Relaxed structures from a DFT study of cyclo[CH2CH2CHCHCH] adsorbed on Si-terminated CoSi2(111)

They can include metastable forms and reference structures, such as a clean host or a free molecule. Learned potentials proposed many of the starting structures, and made any amorphous part.

A slab (C5Co36H7Si72), relaxed in rev-vdW-DF2 with the first 54 atoms held:
120
Lattice="11.3475 0 0 -5.6737 9.8272 0 0 0 27.5" pbc="T T F"
Si 0 2.184 6
Si 3.783 2.184 6
Si 7.565 2.184 6
Si -1.891 5.46 6
Si 1.891 5.46 6
Si 5.674 5.46 6
Si -3.782 8.735 6
Si 0 8.735 6
Si 3.783 8.735 6
Co 1.891 1.092 6.772
Co 5.674 1.092 6.772
Co 9.456 1.092 6.772
Co 0 4.368 6.772
Co 3.783 4.368 6.772
Co 7.565 4.368 6.772
Co -1.891 7.643 6.772
Co 1.891 7.643 6.772
Co 5.674 7.643 6.772
Si 0 0 7.544
Si 3.783 0 7.544
Si 7.565 0 7.544
Si -1.891 3.276 7.544
Si 1.891 3.276 7.544
Si 5.674 3.276 7.544
Si -3.783 6.552 7.544
Si 0 6.552 7.544
Si 3.783 6.552 7.544
Si 1.891 1.092 9.088
Si 5.674 1.092 9.088
Si 9.456 1.092 9.088
Si 0 4.368 9.088
Si 3.783 4.368 9.088
Si 7.565 4.368 9.088
Si -1.891 7.643 9.088
Si 1.891 7.643 9.088
Si 5.674 7.643 9.088
Co 0 0 9.861
Co 3.783 0 9.861
Co 7.565 0 9.861
Co -1.891 3.276 9.861
Co 1.891 3.276 9.861
Co 5.674 3.276 9.861
Co -3.783 6.552 9.861
Co 0 6.552 9.861
Co 3.783 6.552 9.861
Si 0 2.184 10.633
Si 3.783 2.184 10.633
Si 7.565 2.184 10.633
Si -1.891 5.46 10.633
Si 1.891 5.46 10.633
Si 5.674 5.46 10.633
Si -3.782 8.735 10.633
Si 0 8.735 10.633
Si 3.783 8.735 10.633
Si -1.865 3.256 12.183
Si 1.918 3.287 12.191
Si 5.699 3.256 12.184
Si -3.758 6.538 12.185
Si 0.029 6.544 12.188
Si 3.806 6.539 12.189
Si -1.848 9.804 12.197
Si 1.91 9.806 12.177
Si 5.673 9.798 12.195
Co 0.03 2.17 12.917
Co 3.802 2.177 12.926
Co 7.589 2.166 12.934
Co -1.869 5.442 12.924
Co 5.698 5.443 12.926
Co -3.763 8.725 12.926
Co 1.917 5.476 12.966
Co 0.046 8.71 12.992
Co 3.769 8.704 12.989
Si 1.91 1.082 13.693
Si 5.694 1.085 13.692
Si 9.476 1.083 13.679
Si 0.018 4.359 13.692
Si 3.802 4.361 13.708
Si 7.584 4.356 13.693
Si -1.874 7.629 13.689
Si 5.688 7.632 13.695
Si 1.904 7.631 13.827
Si 0.024 2.186 15.223
Si 3.791 2.189 15.235
Si 7.576 2.195 15.244
Si -1.908 5.431 15.223
Si 5.711 5.436 15.219
Si -3.764 8.726 15.238
Si 1.897 5.462 15.277
Si 0.055 8.72 15.323
Si 3.743 8.724 15.321
Co 1.904 1.092 15.996
Co 5.673 1.096 15.977
Co 9.481 1.101 15.953
Co 0.008 4.366 15.99
Co 3.782 4.361 16.018
Co 7.567 4.359 16.008
Co -1.873 7.624 15.977
Co 5.69 7.64 15.985
Co 1.91 7.604 16.345
Si 0.018 0.006 16.638
Si 3.774 0.002 16.635
Si 3.898 6.496 16.626
Si -1.878 3.273 16.663
Si 1.882 3.262 16.682
Si 5.673 3.269 16.681
Si -0.054 6.493 16.667
Si -3.772 6.551 16.677
Si 7.582 0.135 16.77
C 2.41 7.973 18.28
C 1.148 7.232 18.378
H -0.736 8.386 18.506
C 2.154 9.434 18.611
H 1.268 6.204 18.748
H 3.319 7.519 18.702
H 8.692 0.129 19.041
C 0.14 8.136 19.125
H 5.973 0.49 19.419
C 0.918 9.412 19.521
H -0.255 7.595 19.999
H 1.249 9.349 20.572

A slab (C5Co36H7Si72), relaxed in rev-vdW-DF2 with the first 54 atoms held:
120
Lattice="11.3475 0 0 -5.6737 9.8272 0 0 0 27.5" pbc="T T F"
Si 0 2.184 6
Si 3.783 2.184 6
Si 7.565 2.184 6
Si -1.891 5.46 6
Si 1.891 5.46 6
Si 5.674 5.46 6
Si -3.782 8.735 6
Si 0 8.735 6
Si 3.783 8.735 6
Co 1.891 1.092 6.772
Co 5.674 1.092 6.772
Co 9.456 1.092 6.772
Co 0 4.368 6.772
Co 3.783 4.368 6.772
Co 7.565 4.368 6.772
Co -1.891 7.643 6.772
Co 1.891 7.643 6.772
Co 5.674 7.643 6.772
Si 0 0 7.544
Si 3.783 0 7.544
Si 7.565 0 7.544
Si -1.891 3.276 7.544
Si 1.891 3.276 7.544
Si 5.674 3.276 7.544
Si -3.783 6.552 7.544
Si 0 6.552 7.544
Si 3.783 6.552 7.544
Si 1.891 1.092 9.088
Si 5.674 1.092 9.088
Si 9.456 1.092 9.088
Si 0 4.368 9.088
Si 3.783 4.368 9.088
Si 7.565 4.368 9.088
Si -1.891 7.643 9.088
Si 1.891 7.643 9.088
Si 5.674 7.643 9.088
Co 0 0 9.861
Co 3.783 0 9.861
Co 7.565 0 9.861
Co -1.891 3.276 9.861
Co 1.891 3.276 9.861
Co 5.674 3.276 9.861
Co -3.783 6.552 9.861
Co 0 6.552 9.861
Co 3.783 6.552 9.861
Si 0 2.184 10.633
Si 3.783 2.184 10.633
Si 7.565 2.184 10.633
Si -1.891 5.46 10.633
Si 1.891 5.46 10.633
Si 5.674 5.46 10.633
Si -3.782 8.735 10.633
Si 0 8.735 10.633
Si 3.783 8.735 10.633
Si -1.855 3.256 12.189
Si 1.921 3.252 12.18
Si 5.698 3.253 12.197
Si -3.751 6.536 12.191
Si 0.032 6.53 12.189
Si 3.814 6.532 12.191
Si -5.641 9.81 12.193
Si -1.869 9.813 12.18
Si 1.921 9.808 12.191
Co 0.023 2.167 12.946
Co 7.601 2.168 12.933
Co -1.864 5.442 12.93
Co 1.921 5.443 12.948
Co 5.703 5.446 12.933
Co -3.759 8.713 12.946
Co 0.026 8.716 12.941
Co 3.809 8.719 12.942
Co 3.807 2.168 12.971
Si 1.911 1.076 13.707
Si 5.695 1.078 13.682
Si 9.482 1.079 13.715
Si 0.025 4.353 13.688
Si 3.805 4.351 13.703
Si 7.586 4.355 13.699
Si -1.869 7.633 13.692
Si 1.912 7.63 13.704
Si 5.696 7.628 13.715
Si 7.599 2.17 15.243
Si -1.87 5.451 15.239
Si 5.695 5.45 15.245
Si 3.785 8.71 15.242
Si 3.74 2.13 15.322
Si 0.03 2.184 15.265
Si 1.913 5.452 15.269
Si -3.752 8.722 15.267
Si 0.028 8.714 15.261
Co 1.833 1.035 16.044
Co 5.702 1.08 15.959
Co 9.482 1.079 16.028
Co 0.019 4.359 15.976
Co 3.803 4.353 15.994
Co 7.589 4.36 16.003
Co -1.874 7.636 15.986
Co 1.912 7.632 16.016
Co 5.689 7.626 16.027
Si 5.699 3.27 16.617
Si 7.571 0.004 16.67
Si -1.882 3.276 16.669
Si -3.763 6.538 16.671
Si 0.001 6.537 16.663
Si 3.797 6.526 16.68
Si 5.646 9.783 16.659
Si 1.914 3.305 16.778
Si -1.832 9.805 16.768
C 1.731 0.977 18.127
C 3.13 0.437 18.515
C 1.681 2.464 18.516
H 4.602 2.059 18.62
H 0.949 0.409 18.679
H 0.677 2.767 18.85
H -2.619 9.348 19.12
C 3.838 1.59 19.264
C 2.749 2.627 19.604
H 3.156 3.649 19.663
H 4.368 1.225 20.156
H 2.291 2.393 20.581

A slab (C5Co36H7Si72), relaxed in rev-vdW-DF2 with the first 54 atoms held:
120
Lattice="11.3475 0 0 -5.6737 9.8272 0 0 0 27.5" pbc="T T F"
Si 0 2.184 6
Si 3.783 2.184 6
Si 7.565 2.184 6
Si -1.891 5.46 6
Si 1.891 5.46 6
Si 5.674 5.46 6
Si -3.782 8.735 6
Si 0 8.735 6
Si 3.783 8.735 6
Co 1.891 1.092 6.772
Co 5.674 1.092 6.772
Co 9.456 1.092 6.772
Co 0 4.368 6.772
Co 3.783 4.368 6.772
Co 7.565 4.368 6.772
Co -1.891 7.643 6.772
Co 1.891 7.643 6.772
Co 5.674 7.643 6.772
Si 0 0 7.544
Si 3.783 0 7.544
Si 7.565 0 7.544
Si -1.891 3.276 7.544
Si 1.891 3.276 7.544
Si 5.674 3.276 7.544
Si -3.783 6.552 7.544
Si 0 6.552 7.544
Si 3.783 6.552 7.544
Si 1.891 1.092 9.088
Si 5.674 1.092 9.088
Si 9.456 1.092 9.088
Si 0 4.368 9.088
Si 3.783 4.368 9.088
Si 7.565 4.368 9.088
Si -1.891 7.643 9.088
Si 1.891 7.643 9.088
Si 5.674 7.643 9.088
Co 0 0 9.861
Co 3.783 0 9.861
Co 7.565 0 9.861
Co -1.891 3.276 9.861
Co 1.891 3.276 9.861
Co 5.674 3.276 9.861
Co -3.783 6.552 9.861
Co 0 6.552 9.861
Co 3.783 6.552 9.861
Si 0 2.184 10.633
Si 3.783 2.184 10.633
Si 7.565 2.184 10.633
Si -1.891 5.46 10.633
Si 1.891 5.46 10.633
Si 5.674 5.46 10.633
Si -3.782 8.735 10.633
Si 0 8.735 10.633
Si 3.783 8.735 10.633
Si -1.858 3.255 12.193
Si 1.926 3.253 12.192
Si 5.705 3.256 12.179
Si -3.749 6.533 12.193
Si 0.033 6.533 12.187
Si 3.817 6.532 12.192
Si -5.64 9.806 12.192
Si -1.859 9.807 12.193
Si 1.921 9.807 12.193
Co 0.033 2.163 12.944
Co 7.595 2.164 12.946
Co -1.856 5.446 12.929
Co 1.916 5.444 12.926
Co 5.705 5.444 12.95
Co -3.753 8.718 12.948
Co 0.026 8.711 12.933
Co 3.812 8.718 12.943
Co 3.812 2.163 12.95
Si 1.918 1.077 13.717
Si 5.698 1.075 13.694
Si 9.48 1.078 13.708
Si 0.025 4.353 13.705
Si 3.804 4.354 13.683
Si 7.593 4.353 13.682
Si -1.868 7.628 13.716
Si 1.914 7.628 13.705
Si 5.697 7.629 13.708
Si -1.856 5.453 15.24
Si 1.903 5.451 15.237
Si 0.018 8.71 15.244
Si 0.03 2.169 15.26
Si 3.822 2.176 15.285
Si 7.579 2.171 15.279
Si 5.701 5.431 15.285
Si -3.753 8.719 15.267
Si 3.803 8.722 15.257
Co 1.918 1.079 16.024
Co 5.698 1.065 15.978
Co 9.48 1.077 16.012
Co 0.024 4.36 16.01
Co 3.79 4.364 15.958
Co 7.604 4.357 15.957
Co -1.869 7.624 16.028
Co 1.903 7.628 16.009
Co 5.696 7.633 16.009
Si -1.866 3.271 16.647
Si 3.788 6.542 16.644
Si 1.909 3.277 16.67
Si -3.767 6.525 16.68
Si 0.017 6.538 16.704
Si -5.657 9.818 16.684
Si -1.864 9.811 16.678
Si 1.901 9.809 16.668
Si 5.695 3.276 16.779
H 7.553 2.133 18.759
C 5.643 3.291 18.754
H 4.767 2.651 18.957
H 8.508 4.321 19.141
H 4.596 5.266 19.167
C 5.507 4.677 19.286
C 6.949 2.781 19.413
C 7.707 4.052 19.858
C 6.639 5.108 19.871
H 6.676 2.179 20.296
H 6.778 6.101 20.301
H 8.201 3.93 20.835
